Relaxed point defects in Ti15Ga5Sn4 (Cmcm)

Each is one defect in a periodic cell, named by the atoms that it adds and removes. Nearby atoms may have rearranged, and its site needn't be the most stable one. Unless it was free, the lattice is the bulk crystal's, which may come from another functional.

One interstitial N atom (Ga40NSn32Ti120, net moment 0.5 μB), relaxed in r2SCAN with the lattice free:
193
Lattice="0 -0.0041 -10.7377 -13.4857 0 0 0 23.314 -16.0974" pbc="T T T"
Ti -6.741 21.387 -25.505
Ti -11.974 22.323 -25.497
Ti -1.508 22.323 -25.497
Ti -8.848 23.3 -24.175
Ti -4.633 23.3 -24.175
Ti -6.741 17.531 -22.817
Ga -9.368 17.945 -22.816
Ga -4.114 17.945 -22.816
Ga -13.484 18.576 -22.82
Ti -8.282 20.332 -22.822
Ti -5.2 20.332 -22.822
Ti -13.484 21.302 -22.811
Sn -10.819 21.789 -22.809
Sn -2.663 21.789 -22.809
Ga -6.741 22.45 -22.824
Ti -8.927 15.667 -21.467
Ti -4.555 15.667 -21.467
Ti -11.302 19.29 -21.479
Ti -2.18 19.29 -21.479
Ti -6.741 13.656 -20.13
Ti -11.939 14.634 -20.128
Ti -1.543 14.634 -20.128
Ga -6.741 16.381 -20.13
Ga -10.855 17.016 -20.13
Ga -2.626 17.016 -20.13
Ti -13.484 17.429 -20.133
Ti -8.375 18.383 -20.128
Ti -5.106 18.383 -20.128
Ga -13.484 20.202 -20.126
Sn -9.414 20.903 -20.141
Sn -4.068 20.903 -20.141
Ti -6.741 21.386 -20.132
Ti -11.971 22.334 -20.129
Ti -1.51 22.334 -20.129
Ti -8.927 15.667 -18.793
Ti -4.555 15.667 -18.793
Ti -11.292 19.293 -18.784
Ti -2.189 19.293 -18.784
Ti -8.872 23.305 -18.785
Ti -4.61 23.305 -18.785
Ga -13.484 10.755 -17.45
Ga -13.484 18.576 -17.453
Ti -8.284 20.325 -17.452
Ti -5.197 20.325 -17.452
Ga -6.741 22.43 -17.461
Sn -9.4 10.114 -17.435
Sn -4.081 10.114 -17.435
Ti -8.253 12.625 -17.443
Ti -5.229 12.625 -17.443
Ti -13.484 13.569 -17.444
Sn -10.81 14.057 -17.445
Sn -2.672 14.057 -17.445
Ga -6.741 14.756 -17.447
Ti -11.849 16.575 -17.449
Ti -1.633 16.575 -17.449
Ti -6.741 17.529 -17.444
Ga -9.369 17.943 -17.443
Ga -4.112 17.943 -17.443
Ti -13.484 21.3 -17.442
Sn -10.828 21.783 -17.443
Sn -2.654 21.783 -17.443
Ti -11.379 11.647 -16.097
Ti -2.102 11.647 -16.097
Ti -8.925 15.664 -16.097
Ti -4.556 15.664 -16.097
Ti -11.305 19.292 -16.11
Ti -2.177 19.292 -16.11
Ti -11.862 6.722 -14.772
Ti -1.62 6.722 -14.772
Ga -6.741 8.515 -14.778
Sn -10.807 9.23 -14.763
Sn -2.675 9.23 -14.763
Ti -13.484 9.731 -14.759
Ti -8.247 10.657 -14.755
Ti -5.235 10.657 -14.755
Ga -13.484 12.542 -14.756
Sn -9.397 13.169 -14.76
Sn -4.085 13.169 -14.76
Ti -6.741 13.657 -14.759
Ti -11.931 14.635 -14.76
Ti -1.55 14.635 -14.76
Ga -6.741 16.381 -14.76
Ga -10.854 17.018 -14.76
Ga -2.628 17.018 -14.76
Ti -13.484 17.425 -14.763
Ti -8.375 18.382 -14.762
Ti -5.107 18.382 -14.762
Ga -13.484 20.197 -14.757
Sn -9.414 20.897 -14.771
Sn -4.067 20.897 -14.771
Ti -11.341 3.991 -13.423
Ti -2.14 3.991 -13.423
Ti -8.909 7.654 -13.403
Ti -4.573 7.654 -13.403
Ti -11.375 11.646 -13.422
Ti -2.107 11.646 -13.422
Ti -8.925 15.666 -13.424
Ti -4.556 15.666 -13.424
Ti -11.297 19.299 -13.413
Ti -2.184 19.299 -13.413
Sn -9.406 2.409 -12.116
Sn -4.076 2.409 -12.116
Ti -8.368 4.918 -12.061
Ti -5.113 4.918 -12.061
Ti -13.484 5.873 -12.097
Ga -10.851 6.282 -12.102
Ga -2.63 6.282 -12.102
Ga -6.741 6.919 -12.071
Ti -11.938 8.663 -12.076
Ti -1.543 8.663 -12.076
Ti -6.741 9.646 -12.078
Sn -9.401 10.128 -12.066
Sn -4.081 10.128 -12.066
Ga -13.484 10.764 -12.072
Ti -8.252 12.634 -12.075
Ti -5.229 12.634 -12.075
Ti -13.484 13.574 -12.07
Sn -10.811 14.06 -12.075
Sn -2.671 14.06 -12.075
Ga -6.741 14.763 -12.074
Ti -11.847 16.579 -12.075
Ti -1.635 16.579 -12.075
Ga -13.484 3.096 -12.045
Ti -11.272 4.014 -10.735
Ti -2.209 4.014 -10.735
Ti -8.933 7.619 -10.738
Ti -4.549 7.619 -10.738
Ti -11.377 11.651 -10.722
Ti -2.105 11.651 -10.722
Ga -6.741 0.893 -9.388
Sn -10.827 1.517 -9.414
Sn -2.655 1.517 -9.414
Ti -13.484 1.997 -9.386
Ti -8.289 2.981 -9.413
Ti -5.193 2.981 -9.413
Ga -13.484 4.723 -9.435
Ga -9.366 5.355 -9.357
Ga -4.115 5.355 -9.357
Ti -6.741 5.751 -9.378
Ti -11.847 6.721 -9.406
Ti -1.634 6.721 -9.406
Ga -6.741 8.533 -9.397
Sn -10.812 9.237 -9.392
Sn -2.67 9.237 -9.392
Ti -13.484 9.727 -9.39
Ti -8.252 10.666 -9.384
Ti -5.229 10.666 -9.384
Ga -13.484 12.538 -9.383
Sn -9.397 13.177 -9.391
Sn -4.085 13.177 -9.391
Ti -11.332 4.008 -8.068
Ti -2.149 4.008 -8.068
Ti -11.368 11.647 -8.055
Ti -2.113 11.647 -8.055
Ti -8.925 7.639 -8.048
Ti -4.556 7.639 -8.048
Sn -9.455 2.382 -6.757
Sn -4.026 2.382 -6.757
Ti -11.985 0.97 -6.724
Ti -1.497 0.97 -6.724
Ga -13.484 3.108 -6.672
Ti -13.484 5.873 -6.727
Ga -10.838 6.273 -6.728
Ga -2.643 6.273 -6.728
Ga -6.741 6.943 -6.724
Ti -11.935 8.657 -6.707
Ti -1.546 8.657 -6.707
Ti -6.741 9.646 -6.716
Ti -6.741 2.056 -6.645
Ti -8.267 4.843 -6.612
Ti -5.214 4.843 -6.612
Ti -8.823 0.018 -5.371
Ti -4.658 0.018 -5.371
N -6.741 3.9 -5.364
Ti -11.255 4.026 -5.363
Ti -2.226 4.026 -5.363
Ti -8.927 7.6 -5.368
Ti -4.555 7.6 -5.368
Ti -8.227 3.032 -4.128
Ti -5.254 3.032 -4.128
Ga -13.484 4.715 -4.073
Ti -6.741 5.683 -4.094
Ga -6.741 0.861 -3.982
Sn -10.815 1.529 -4.045
Sn -2.667 1.529 -4.045
Ti -13.484 1.99 -4.008
Ga -9.407 5.381 -3.964
Ga -4.075 5.381 -3.964
Ti -11.968 0.978 -1.358
Ti -1.514 0.978 -1.358
Ti -6.741 1.925 -1.345
Ti -8.845 0.003 -0.007
Ti -4.637 0.003 -0.007
